Relaxed structures: Fm-3m TiN(100) on Fm-3m PbSe(100)

2 cells of TiN(100) on 1 of PbSe(100), with [010] along [011]; the film is strained by +2.7% and +2.7% in the plane and −0.8% along its normal. The learned potential PET-MAD placed the film on the substrate, for up to three pairs of terminations. DFT then relaxed up to 6 Å on each side of the interface, with the rest of the substrate held and the rest of the film rigid, and the same atoms of each slab alone.

The strained slab of Fm-3m TiN(100) alone (12 N and 12 Ti atoms), relaxed in r2SCAN+rVV10:
24
Lattice="4.3452 0 0 0 4.3452 0 0 0 24" pbc="T T F"
N 2.108 0.121 6.755
N 4.28 2.294 6.755
Ti 4.28 0.121 6.901
Ti 2.108 2.294 6.901
Ti 2.108 0.121 8.904
N 4.28 0.121 8.853
N 2.108 2.294 8.853
Ti 4.28 2.294 8.904
Ti 4.281 0.121 10.948
Ti 2.108 2.294 10.948
N 2.108 0.121 10.984
N 4.28 2.294 10.984
N 4.282 0.121 13.035
N 2.11 2.294 13.035
Ti 2.107 0.122 13.059
Ti 4.279 2.295 13.059
N 2.109 0.12 15.144
Ti 4.281 0.12 15.124
Ti 2.108 2.293 15.124
N 4.282 2.292 15.144
Ti 2.11 0.119 17.099
Ti 4.283 2.292 17.099
N 4.284 0.122 17.256
N 2.111 2.294 17.256
